Relaxed surfaces of TaTi4NbO13 (P2/m)

Miller indices refer to the conventional cell with roughly a = 12.6 Å, b = 3.8 Å, c = 10.2 Å, beta = 100.8°. A slab's termination, or an adsorbate's site, needn't be the most stable one. Unless it was free, the lattice is the bulk crystal's, which may come from another functional.

A (001) slab with H2O added as an adsorbate (2 H, 4 Nb, 53 O, 4 Ta and 16 Ti atoms), relaxed in r2SCAN with the first 28 atoms held:
79
Lattice="7.595 0 0 0 12.4843 0 0 0 23.3689" pbc="T T F"
O 3.795 8.206 6.159
O 7.593 8.206 6.16
O 1.897 1.92 6.338
O 5.694 1.921 6.339
O 3.795 4.281 6.345
O 7.593 4.281 6.345
O 1.897 5.962 6.269
O 5.694 5.962 6.269
O 1.897 10.464 6.321
O 5.695 10.464 6.321
O 3.796 12.096 6.404
O 7.593 12.096 6.403
Ti 3.795 10.111 6.646
Ti 7.592 10.11 6.646
Ti 1.896 3.701 6.739
Ti 5.694 3.701 6.74
Nb 3.796 6.396 6.682
Nb 7.593 6.396 6.682
Ti 1.897 0.096 6.801
Ti 5.695 0.096 6.801
O 3.795 10.003 8.416
O 7.593 10.003 8.416
O 1.897 0.058 8.519
O 5.695 0.058 8.519
O 1.896 3.827 8.457
O 5.694 3.827 8.457
O 3.796 6.441 8.458
O 7.593 6.441 8.458
Ta 3.798 10.108 10.31
Ti 1.892 0.186 10.44
Ti 5.698 0.187 10.442
O 1.896 1.967 10.398
O 5.699 1.968 10.397
Ti 1.904 3.74 10.391
Ti 5.691 3.74 10.39
O 3.794 4.272 10.397
O 7.592 4.265 10.407
O 1.898 5.961 10.398
O 5.691 5.959 10.397
O 3.798 8.206 10.423
O 7.591 8.197 10.443
Ta 0.001 10.088 10.401
O 3.798 12.143 10.436
Ta 3.795 6.322 10.529
Ta 7.592 6.306 10.506
O 1.898 10.461 10.457
O 5.697 10.459 10.472
O -0.001 12.145 10.473
O 1.913 3.846 12.336
O 5.673 3.847 12.335
O 1.933 0.171 12.375
O 5.663 0.176 12.376
O 3.792 6.405 12.442
O 7.589 6.386 12.422
O 3.779 9.965 12.37
O 0.017 9.973 12.476
Ti 1.955 0.263 14.085
Ti 5.64 0.267 14.088
Ti 1.922 3.817 14.053
Ti 5.662 3.819 14.052
Nb 3.786 10.023 14.141
Ti 7.587 6.174 14.16
Ti 3.789 6.305 14.204
Nb 7.584 10.22 14.33
O 7.589 4.267 14.429
O 3.792 4.31 14.456
O 1.897 5.911 14.535
O 5.685 5.915 14.53
O 5.637 10.547 14.474
O 1.952 10.575 14.5
O 3.8 12.21 14.493
O 7.59 12.199 14.462
O 1.922 2.025 14.561
O 5.668 2.028 14.559
O 0.004 8.09 14.734
O 3.781 8.214 14.678
H 0.078 8.229 15.699
O 0.016 9.932 16.331
H 0.366 10.571 16.954

A (001) slab with H2O added as an adsorbate (2 H, 4 Nb, 53 O, 4 Ta and 16 Ti atoms), relaxed in r2SCAN with the first 28 atoms held:
79
Lattice="7.595 0 0 0 12.4843 0 0 0 23.3689" pbc="T T F"
O 3.795 8.206 6.159
O 7.593 8.206 6.16
O 1.897 1.92 6.338
O 5.694 1.921 6.339
O 3.795 4.281 6.345
O 7.593 4.281 6.345
O 1.897 5.962 6.269
O 5.694 5.962 6.269
O 1.897 10.464 6.321
O 5.695 10.464 6.321
O 3.796 12.096 6.404
O 7.593 12.096 6.403
Ti 3.795 10.111 6.646
Ti 7.592 10.11 6.646
Ti 1.896 3.701 6.739
Ti 5.694 3.701 6.74
Nb 3.796 6.396 6.682
Nb 7.593 6.396 6.682
Ti 1.897 0.096 6.801
Ti 5.695 0.096 6.801
O 3.795 10.003 8.416
O 7.593 10.003 8.416
O 1.897 0.058 8.519
O 5.695 0.058 8.519
O 1.896 3.827 8.457
O 5.694 3.827 8.457
O 3.796 6.441 8.458
O 7.593 6.441 8.458
Ta 3.796 10.101 10.316
Ta 7.593 10.099 10.316
O 1.893 1.967 10.426
O 5.699 1.966 10.422
Ti 1.896 3.749 10.385
Ti 5.7 3.747 10.386
O 3.796 4.275 10.396
O 7.593 4.273 10.415
O 1.895 5.963 10.401
O 5.697 5.963 10.423
O 3.803 8.21 10.429
O 7.588 8.208 10.436
Ti 1.894 0.189 10.46
Ti 5.694 0.188 10.459
Ta 3.795 6.316 10.526
O 1.897 10.454 10.457
O 5.694 10.457 10.457
O 3.795 12.146 10.456
O 7.594 12.147 10.453
Ta 0 6.322 10.597
O 1.915 3.867 12.335
O 5.685 3.85 12.335
O 1.896 0.111 12.402
O 5.694 0.108 12.402
O 3.766 6.42 12.435
O 3.793 9.973 12.401
O 7.593 9.986 12.387
O 0.018 6.414 12.485
Ti 1.919 3.828 14.047
Ti 5.685 3.812 14.049
Ti 1.9 0.234 14.118
Ti 5.691 0.225 14.117
Ti 3.769 6.309 14.197
Nb 3.793 10.025 14.175
Nb 7.591 10.047 14.163
Ti 7.537 6.257 14.298
O 0.001 4.307 14.434
O 3.812 4.303 14.447
O 1.907 2.014 14.53
O 5.692 2.004 14.531
O 5.683 5.953 14.514
O 3.792 12.139 14.514
O 7.593 12.151 14.519
O 1.937 5.919 14.574
O 1.899 10.467 14.593
O 5.688 10.474 14.589
O 3.791 8.212 14.709
O 7.581 8.262 14.707
H 1.069 6.169 16.625
O 0.123 6.36 16.568
H 0.063 7.325 16.614

A (001) slab with H2O added as an adsorbate (2 H, 4 Nb, 53 O, 4 Ta and 16 Ti atoms), relaxed in r2SCAN with the first 28 atoms held:
79
Lattice="7.595 0 0 0 12.4843 0 0 0 23.3689" pbc="T T F"
O 3.795 8.206 6.159
O 7.593 8.206 6.16
O 1.897 1.92 6.338
O 5.694 1.921 6.339
O 3.795 4.281 6.345
O 7.593 4.281 6.345
O 1.897 5.962 6.269
O 5.694 5.962 6.269
O 1.897 10.464 6.321
O 5.695 10.464 6.321
O 3.796 12.096 6.404
O 7.593 12.096 6.403
Ti 3.795 10.111 6.646
Ti 7.592 10.11 6.646
Ti 1.896 3.701 6.739
Ti 5.694 3.701 6.74
Nb 3.796 6.396 6.682
Nb 7.593 6.396 6.682
Ti 1.897 0.096 6.801
Ti 5.695 0.096 6.801
O 3.795 10.003 8.416
O 7.593 10.003 8.416
O 1.897 0.058 8.519
O 5.695 0.058 8.519
O 1.896 3.827 8.457
O 5.694 3.827 8.457
O 3.796 6.441 8.458
O 7.593 6.441 8.458
Ta 3.796 10.101 10.315
Ta 7.594 10.097 10.34
O 1.898 1.966 10.422
O 5.694 1.966 10.42
Ti 1.9 3.743 10.394
Ti 5.695 3.743 10.394
O 3.795 4.27 10.404
O 7.593 4.268 10.402
O 1.898 5.962 10.398
O 5.694 5.959 10.4
O 3.802 8.206 10.422
O 7.588 8.206 10.441
Ti 1.894 0.185 10.455
Ti 5.694 0.186 10.458
Ta 3.796 6.318 10.535
Ta 7.593 6.312 10.531
O 1.896 10.455 10.451
O 5.694 10.455 10.466
O 3.796 12.143 10.451
O 7.593 12.145 10.454
O 1.898 3.865 12.341
O 5.693 3.863 12.34
O 1.9 0.115 12.39
O 5.694 0.122 12.394
O 0 6.392 12.434
O 3.795 6.414 12.442
O 0.012 9.991 12.428
O 3.775 9.961 12.383
Ti 1.899 0.23 14.105
Ti 5.696 0.229 14.11
Ti 1.9 3.827 14.058
Ti 5.692 3.826 14.058
Ti 0 6.285 14.2
Ti 3.797 6.302 14.209
Nb 3.789 10.018 14.157
Nb 7.583 10.01 14.226
O 1.904 2.008 14.533
O 5.689 2.009 14.533
O 3.797 4.317 14.457
O 7.594 4.306 14.459
O 1.899 5.941 14.544
O 5.694 5.946 14.539
O 5.677 10.467 14.528
O 3.796 12.14 14.511
O 0 12.154 14.524
O 1.91 10.475 14.577
O 0.012 8.176 14.684
O 3.787 8.211 14.707
O 7.587 10.133 16.641
H 0.508 9.373 16.934
H 0.489 10.918 16.894

A (001) slab with NH3 added as an adsorbate (3 H, 1 N, 4 Nb, 52 O, 4 Ta and 16 Ti atoms), relaxed in r2SCAN with the first 28 atoms held:
80
Lattice="7.595 0 0 0 12.4843 0 0 0 23.3689" pbc="T T F"
O 3.795 8.206 6.159
O 7.593 8.206 6.16
O 1.897 1.92 6.338
O 5.694 1.921 6.339
O 3.795 4.281 6.345
O 7.593 4.281 6.345
O 1.897 5.962 6.269
O 5.694 5.962 6.269
O 1.897 10.464 6.321
O 5.695 10.464 6.321
O 3.796 12.096 6.404
O 7.593 12.096 6.403
Ti 3.795 10.111 6.646
Ti 7.592 10.11 6.646
Ti 1.896 3.701 6.739
Ti 5.694 3.701 6.74
Nb 3.796 6.396 6.682
Nb 7.593 6.396 6.682
Ti 1.897 0.096 6.801
Ti 5.695 0.096 6.801
O 3.795 10.003 8.416
O 7.593 10.003 8.416
O 1.897 0.058 8.519
O 5.695 0.058 8.519
O 1.896 3.827 8.457
O 5.694 3.827 8.457
O 3.796 6.441 8.458
O 7.593 6.441 8.458
Ta 3.795 10.102 10.313
Ta 7.592 10.097 10.348
O 1.895 1.966 10.419
O 5.695 1.966 10.418
Ti 1.899 3.742 10.394
Ti 5.695 3.742 10.394
O 3.795 4.27 10.406
O 7.593 4.266 10.401
O 1.898 5.959 10.399
O 5.693 5.959 10.399
O 3.794 8.205 10.422
O 7.593 8.205 10.448
O 3.795 12.142 10.446
Ti 1.893 0.185 10.455
Ti 5.693 0.185 10.455
Ta 3.795 6.318 10.535
Ta 7.593 6.311 10.526
O 1.896 10.456 10.457
O 5.693 10.455 10.46
O 7.593 12.147 10.456
O 1.897 3.86 12.342
O 5.693 3.86 12.342
O 1.911 0.121 12.39
O 5.679 0.122 12.389
O 3.796 6.417 12.444
O 7.593 6.375 12.43
O 3.791 9.959 12.384
O 7.593 10.006 12.429
Ti 1.893 0.23 14.105
Ti 5.694 0.23 14.104
Ti 1.9 3.823 14.059
Ti 5.691 3.823 14.059
Ti 0 6.275 14.194
Ti 3.797 6.301 14.21
Nb 3.793 10.019 14.158
Nb 7.588 10.007 14.241
O 1.906 2.006 14.538
O 5.683 2.007 14.539
O 3.796 4.315 14.46
O 7.593 4.295 14.462
O 1.899 5.938 14.546
O 5.692 5.938 14.547
O 3.793 12.134 14.518
O 7.59 12.169 14.499
O 1.91 10.468 14.575
O 5.675 10.466 14.569
O 3.797 8.213 14.72
O 7.592 8.163 14.652
N 7.577 10.084 16.669
H 0.798 9.599 17.021
H 6.758 9.595 17.01
H 7.571 11.022 17.05

A (001) slab with NH3 added as an adsorbate (3 H, 1 N, 4 Nb, 52 O, 4 Ta and 16 Ti atoms), relaxed in r2SCAN with the first 28 atoms held:
80
Lattice="7.595 0 0 0 12.4843 0 0 0 23.3689" pbc="T T F"
O 3.795 8.206 6.159
O 7.593 8.206 6.16
O 1.897 1.92 6.338
O 5.694 1.921 6.339
O 3.795 4.281 6.345
O 7.593 4.281 6.345
O 1.897 5.962 6.269
O 5.694 5.962 6.269
O 1.897 10.464 6.321
O 5.695 10.464 6.321
O 3.796 12.096 6.404
O 7.593 12.096 6.403
Ti 3.795 10.111 6.646
Ti 7.592 10.11 6.646
Ti 1.896 3.701 6.739
Ti 5.694 3.701 6.74
Nb 3.796 6.396 6.682
Nb 7.593 6.396 6.682
Ti 1.897 0.096 6.801
Ti 5.695 0.096 6.801
O 3.795 10.003 8.416
O 7.593 10.003 8.416
O 1.897 0.058 8.519
O 5.695 0.058 8.519
O 1.896 3.827 8.457
O 5.694 3.827 8.457
O 3.796 6.441 8.458
O 7.593 6.441 8.458
Ta 3.795 10.102 10.313
Ta 7.592 10.102 10.313
O 5.69 1.969 10.422
Ti 1.897 3.74 10.385
Ti 5.694 3.747 10.389
O 3.796 4.272 10.401
O 7.591 4.272 10.401
O 1.896 5.973 10.393
O 5.694 5.961 10.402
O 3.804 8.207 10.424
O 7.579 8.207 10.423
Ti 1.893 0.18 10.524
Ti 5.691 0.187 10.455
O 1.895 1.965 10.456
Ta 3.794 6.319 10.534
Ta 7.592 6.319 10.534
O 1.896 10.45 10.461
O 5.693 10.456 10.456
O 3.796 12.142 10.464
O 7.592 12.142 10.463
O 1.898 3.925 12.323
O 5.696 3.863 12.347
O 1.895 0.082 12.438
O 5.696 0.123 12.392
O 3.798 6.419 12.442
O 7.592 6.419 12.442
O 3.794 9.959 12.392
O 7.592 9.959 12.392
Ti 1.9 3.881 14.035
Ti 5.693 0.229 14.106
Ti 5.697 3.836 14.06
Ti 1.893 0.258 14.202
Ti 3.804 6.319 14.209
Ti 7.59 6.317 14.209
Nb 3.792 10.016 14.166
Nb 7.592 10.014 14.166
O 1.895 2.055 14.478
O 0 4.328 14.464
O 3.8 4.329 14.464
O 1.9 5.964 14.538
O 5.697 5.955 14.543
O 3.819 12.121 14.506
O 7.567 12.119 14.51
O 5.695 2.009 14.551
O 1.895 10.411 14.602
O 5.693 10.427 14.593
O 3.805 8.207 14.711
O 7.586 8.206 14.712
N 1.896 0.245 16.534
H 2.723 0.749 16.831
H 1.079 0.764 16.831
H 1.889 11.828 16.994

A (001) slab with NH3 added as an adsorbate (3 H, 1 N, 4 Nb, 52 O, 4 Ta and 16 Ti atoms), relaxed in r2SCAN with the first 28 atoms held:
80
Lattice="7.595 0 0 0 12.4843 0 0 0 23.3689" pbc="T T F"
O 3.795 8.206 6.159
O 7.593 8.206 6.16
O 1.897 1.92 6.338
O 5.694 1.921 6.339
O 3.795 4.281 6.345
O 7.593 4.281 6.345
O 1.897 5.962 6.269
O 5.694 5.962 6.269
O 1.897 10.464 6.321
O 5.695 10.464 6.321
O 3.796 12.096 6.404
O 7.593 12.096 6.403
Ti 3.795 10.111 6.646
Ti 7.592 10.11 6.646
Ti 1.896 3.701 6.739
Ti 5.694 3.701 6.74
Nb 3.796 6.396 6.682
Nb 7.593 6.396 6.682
Ti 1.897 0.096 6.801
Ti 5.695 0.096 6.801
O 3.795 10.003 8.416
O 7.593 10.003 8.416
O 1.897 0.058 8.519
O 5.695 0.058 8.519
O 1.896 3.827 8.457
O 5.694 3.827 8.457
O 3.796 6.441 8.458
O 7.593 6.441 8.458
Ta 3.795 10.097 10.317
Ta 7.592 10.097 10.317
O 5.692 1.963 10.425
Ti 5.694 3.744 10.387
O 3.795 4.271 10.413
O 7.591 4.271 10.412
O 1.896 5.964 10.406
O 5.693 5.957 10.392
O 3.803 8.208 10.422
O 7.583 8.208 10.421
Ti 1.893 0.187 10.452
Ti 5.69 0.185 10.457
O 1.894 1.963 10.454
Ti 1.897 3.747 10.453
Ta 3.795 6.315 10.528
Ta 7.591 6.315 10.528
O 1.896 10.443 10.452
O 5.694 10.454 10.463
O 3.797 12.143 10.452
O 7.59 12.143 10.452
O 5.695 3.864 12.334
O 1.898 0.042 12.384
O 5.695 0.118 12.407
O 1.896 3.883 12.377
O 3.805 6.429 12.432
O 7.583 6.429 12.432
O 3.796 9.964 12.4
O 7.592 9.963 12.4
Ti 5.692 3.845 14.047
Ti 1.898 0.186 14.095
Ti 5.694 0.234 14.121
Ti 1.894 3.818 14.141
Ti 3.793 6.314 14.196
Ti 7.594 6.314 14.196
Nb 3.799 10.014 14.175
Nb 7.59 10.014 14.175
O 3.81 4.337 14.449
O 7.576 4.337 14.45
O 1.896 1.96 14.467
O 5.694 2.018 14.549
O 1.896 6 14.532
O 5.693 5.968 14.54
O 3.8 12.126 14.522
O 7.59 12.126 14.521
O 1.897 10.447 14.593
O 5.695 10.451 14.594
O 3.802 8.214 14.716
O 7.586 8.214 14.717
N 1.895 3.773 16.49
H 1.073 3.263 16.791
H 2.714 3.257 16.787
H 1.899 4.679 16.943

A (001) slab with NH3 added as an adsorbate (3 H, 1 N, 4 Nb, 52 O, 4 Ta and 16 Ti atoms), relaxed in r2SCAN with the first 28 atoms held:
80
Lattice="7.595 0 0 0 12.4843 0 0 0 23.3689" pbc="T T F"
O 3.795 8.206 6.159
O 7.593 8.206 6.16
O 1.897 1.92 6.338
O 5.694 1.921 6.339
O 3.795 4.281 6.345
O 7.593 4.281 6.345
O 1.897 5.962 6.269
O 5.694 5.962 6.269
O 1.897 10.464 6.321
O 5.695 10.464 6.321
O 3.796 12.096 6.404
O 7.593 12.096 6.403
Ti 3.795 10.111 6.646
Ti 7.592 10.11 6.646
Ti 1.896 3.701 6.739
Ti 5.694 3.701 6.74
Nb 3.796 6.396 6.682
Nb 7.593 6.396 6.682
Ti 1.897 0.096 6.801
Ti 5.695 0.096 6.801
O 3.795 10.003 8.416
O 7.593 10.003 8.416
O 1.897 0.058 8.519
O 5.695 0.058 8.519
O 1.896 3.827 8.457
O 5.694 3.827 8.457
O 3.796 6.441 8.458
O 7.593 6.441 8.458
Ta 3.794 10.102 10.316
Ta 7.591 10.095 10.316
O 1.891 1.967 10.423
O 5.699 1.967 10.423
Ti 1.895 3.749 10.382
Ti 5.701 3.749 10.382
O 3.796 4.274 10.397
O 7.593 4.271 10.415
O 1.896 5.962 10.416
O 5.697 5.962 10.411
O 0 8.207 10.44
O 3.794 8.21 10.431
Ti 1.89 0.189 10.46
Ti 5.693 0.189 10.46
Ta 3.797 6.317 10.523
O 1.895 10.456 10.457
O 5.692 10.455 10.458
O 3.794 12.146 10.457
O 7.592 12.147 10.453
Ta -0.001 6.32 10.617
O 1.906 3.855 12.334
O 5.683 3.857 12.336
O 1.895 0.116 12.404
O 5.689 0.115 12.404
O 3.804 6.417 12.436
O 3.789 9.975 12.403
O 7.59 9.995 12.388
O 7.59 6.403 12.494
Ti 1.911 3.818 14.045
Ti 5.677 3.821 14.047
Ti 1.892 0.232 14.12
Ti 5.689 0.229 14.119
Ti 3.802 6.307 14.195
Nb 3.788 10.025 14.176
Nb 7.586 10.04 14.164
Ti 0.003 6.258 14.334
O 1.9 2.009 14.547
O 5.683 2.008 14.543
O 0.002 4.294 14.455
O 3.794 4.298 14.458
O 1.927 5.931 14.534
O 3.787 12.137 14.519
O 7.59 12.154 14.523
O 5.675 5.918 14.558
O 1.894 10.462 14.6
O 5.683 10.475 14.595
O 3.796 8.209 14.712
O 7.583 8.254 14.688
N 0.061 6.256 16.627
H 7.463 7.208 16.909
H 6.966 5.639 17.034
H 0.976 6.001 16.979

A (001) slab with NH3 added as an adsorbate (3 H, 1 N, 4 Nb, 52 O, 4 Ta and 16 Ti atoms), relaxed in r2SCAN with the first 28 atoms held:
80
Lattice="7.595 0 0 0 12.4843 0 0 0 23.3689" pbc="T T F"
O 3.795 8.206 6.159
O 7.593 8.206 6.16
O 1.897 1.92 6.338
O 5.694 1.921 6.339
O 3.795 4.281 6.345
O 7.593 4.281 6.345
O 1.897 5.962 6.269
O 5.694 5.962 6.269
O 1.897 10.464 6.321
O 5.695 10.464 6.321
O 3.796 12.096 6.404
O 7.593 12.096 6.403
Ti 3.795 10.111 6.646
Ti 7.592 10.11 6.646
Ti 1.896 3.701 6.739
Ti 5.694 3.701 6.74
Nb 3.796 6.396 6.682
Nb 7.593 6.396 6.682
Ti 1.897 0.096 6.801
Ti 5.695 0.096 6.801
O 3.795 10.003 8.416
O 7.593 10.003 8.416
O 1.897 0.058 8.519
O 5.695 0.058 8.519
O 1.896 3.827 8.457
O 5.694 3.827 8.457
O 3.796 6.441 8.458
O 7.593 6.441 8.458
Ta 3.796 10.102 10.313
O 1.896 1.966 10.421
O 5.694 1.966 10.42
Ti 1.899 3.742 10.393
Ti 5.695 3.742 10.393
O 3.795 4.27 10.405
O 7.592 4.266 10.4
O 1.898 5.96 10.399
O 5.693 5.961 10.398
O 3.794 8.206 10.424
O 7.594 8.205 10.445
Ta 7.593 10.096 10.35
O 3.796 12.143 10.446
Ti 1.893 0.185 10.454
Ti 5.694 0.185 10.454
Ta 3.795 6.318 10.534
Ta 7.593 6.311 10.527
O 1.897 10.456 10.458
O 5.694 10.455 10.458
O 7.593 12.147 10.455
O 1.898 3.862 12.341
O 5.692 3.862 12.341
O 1.909 0.119 12.389
O 5.682 0.119 12.389
O 3.796 6.416 12.443
O 7.593 6.378 12.429
O 3.795 9.961 12.384
O 7.593 10.002 12.43
Ti 1.894 0.23 14.104
Ti 5.698 0.23 14.104
Ti 1.899 3.824 14.058
Ti 5.69 3.824 14.058
Ti 3.797 6.302 14.209
Ti 7.594 6.276 14.194
Nb 3.795 10.02 14.157
Nb 7.592 10.004 14.243
O 1.907 2.008 14.537
O 5.684 2.008 14.537
O 3.795 4.317 14.459
O 7.593 4.298 14.461
O 1.898 5.94 14.544
O 5.692 5.94 14.545
O 3.795 12.134 14.516
O 7.593 12.169 14.5
O 1.912 10.468 14.572
O 5.678 10.467 14.571
O 3.795 8.213 14.719
O 7.593 8.163 14.658
N 7.593 10.128 16.663
H 0.816 9.663 17.035
H 6.773 9.664 17.035
H 7.593 11.089 16.983

A (001) slab with NH3 added as an adsorbate (3 H, 1 N, 4 Nb, 52 O, 4 Ta and 16 Ti atoms), relaxed in r2SCAN with the first 28 atoms held:
80
Lattice="7.595 0 0 0 12.4843 0 0 0 23.3689" pbc="T T F"
O 3.795 8.206 6.159
O 7.593 8.206 6.16
O 1.897 1.92 6.338
O 5.694 1.921 6.339
O 3.795 4.281 6.345
O 7.593 4.281 6.345
O 1.897 5.962 6.269
O 5.694 5.962 6.269
O 1.897 10.464 6.321
O 5.695 10.464 6.321
O 3.796 12.096 6.404
O 7.593 12.096 6.403
Ti 3.795 10.111 6.646
Ti 7.592 10.11 6.646
Ti 1.896 3.701 6.739
Ti 5.694 3.701 6.74
Nb 3.796 6.396 6.682
Nb 7.593 6.396 6.682
Ti 1.897 0.096 6.801
Ti 5.695 0.096 6.801
O 3.795 10.003 8.416
O 7.593 10.003 8.416
O 1.897 0.058 8.519
O 5.695 0.058 8.519
O 1.896 3.827 8.457
O 5.694 3.827 8.457
O 3.796 6.441 8.458
O 7.593 6.441 8.458
Ta 3.796 10.1 10.316
Ta 7.594 10.096 10.315
O 1.892 1.966 10.422
O 5.701 1.966 10.423
Ti 1.895 3.749 10.383
Ti 5.701 3.749 10.383
O 3.795 4.273 10.398
O 7.593 4.271 10.414
O 1.896 5.961 10.414
O 5.696 5.961 10.413
O 0 8.209 10.443
O 3.794 8.21 10.431
Ti 1.894 0.189 10.46
Ti 5.696 0.189 10.46
Ta 3.796 6.315 10.523
O 1.898 10.455 10.46
O 5.694 10.454 10.459
O 3.796 12.146 10.459
O 7.594 12.147 10.454
Ta 7.593 6.32 10.614
O 1.906 3.854 12.334
O 5.686 3.855 12.335
O 1.898 0.115 12.406
O 5.694 0.113 12.405
O 3.797 6.419 12.435
O 3.796 9.97 12.406
O 7.592 9.999 12.39
O 7.592 6.404 12.49
Ti 1.907 3.824 14.046
Ti 5.686 3.822 14.046
Ti 1.9 0.233 14.121
Ti 5.692 0.231 14.121
Ti 3.795 6.301 14.193
Nb 3.795 10.021 14.178
Nb 7.592 10.043 14.164
Ti 7.592 6.276 14.331
O 1.905 2.009 14.544
O 5.688 2.008 14.543
O 3.797 4.301 14.453
O 7.594 4.292 14.458
O 1.918 5.928 14.542
O 5.671 5.929 14.545
O 3.795 12.134 14.521
O 7.594 12.151 14.525
O 1.9 10.464 14.597
O 5.69 10.466 14.598
O 3.794 8.208 14.721
O 7.592 8.252 14.681
N 0.005 6.308 16.611
H 0.815 6.828 16.923
H 6.767 6.778 16.945
H 0.038 5.377 17.008

A (001) slab (4 Nb, 52 O, 4 Ta and 16 Ti atoms), relaxed in r2SCAN with the first 28 atoms held:
76
Lattice="7.595 0 0 0 12.4843 0 0 0 23.3689" pbc="T T F"
O 3.795 8.206 6.159
O 7.593 8.206 6.16
O 1.897 1.92 6.338
O 5.694 1.921 6.339
O 3.795 4.281 6.345
O 7.593 4.281 6.345
O 1.897 5.962 6.269
O 5.694 5.962 6.269
O 1.897 10.464 6.321
O 5.695 10.464 6.321
O 3.796 12.096 6.404
O 7.593 12.096 6.403
Ti 3.795 10.111 6.646
Ti 7.592 10.11 6.646
Ti 1.896 3.701 6.739
Ti 5.694 3.701 6.74
Nb 3.796 6.396 6.682
Nb 7.593 6.396 6.682
Ti 1.897 0.096 6.801
Ti 5.695 0.096 6.801
O 3.795 10.003 8.416
O 7.593 10.003 8.416
O 1.897 0.058 8.519
O 5.695 0.058 8.519
O 1.896 3.827 8.457
O 5.694 3.827 8.457
O 3.796 6.441 8.458
O 7.593 6.441 8.458
Ta 3.796 10.101 10.319
Ta 7.593 10.096 10.321
O 1.895 1.965 10.428
O 5.692 1.965 10.428
Ti 1.899 3.744 10.395
Ti 5.694 3.744 10.395
O 3.795 4.27 10.404
O 7.592 4.271 10.403
O 1.897 5.96 10.4
O 5.694 5.963 10.401
O 0.001 8.206 10.428
O 3.793 8.207 10.428
Ti 1.893 0.186 10.462
Ti 5.693 0.186 10.462
Ta 3.795 6.318 10.539
Ta 7.593 6.313 10.538
O 1.897 10.454 10.458
O 5.694 10.452 10.457
O 3.796 12.143 10.454
O 7.593 12.144 10.455
O 1.894 3.871 12.34
O 5.695 3.87 12.34
O 1.899 0.106 12.401
O 5.693 0.107 12.401
O 3.796 6.414 12.442
O 7.593 6.409 12.441
O 3.796 9.971 12.399
O 7.592 9.97 12.398
Ti 1.896 0.229 14.119
Ti 5.695 0.23 14.119
Ti 1.896 3.833 14.058
Ti 5.693 3.833 14.058
Ti 3.796 6.303 14.212
Ti 7.594 6.3 14.211
Nb 3.795 10.017 14.176
Nb 7.592 10.015 14.175
O 1.896 2.01 14.522
O 5.695 2.01 14.523
O 3.795 4.318 14.454
O 7.592 4.318 14.457
O 1.896 5.948 14.537
O 5.694 5.947 14.537
O 3.795 12.129 14.513
O 7.593 12.135 14.509
O 1.895 10.449 14.588
O 5.695 10.449 14.588
O 3.795 8.207 14.699
O 7.593 8.206 14.694
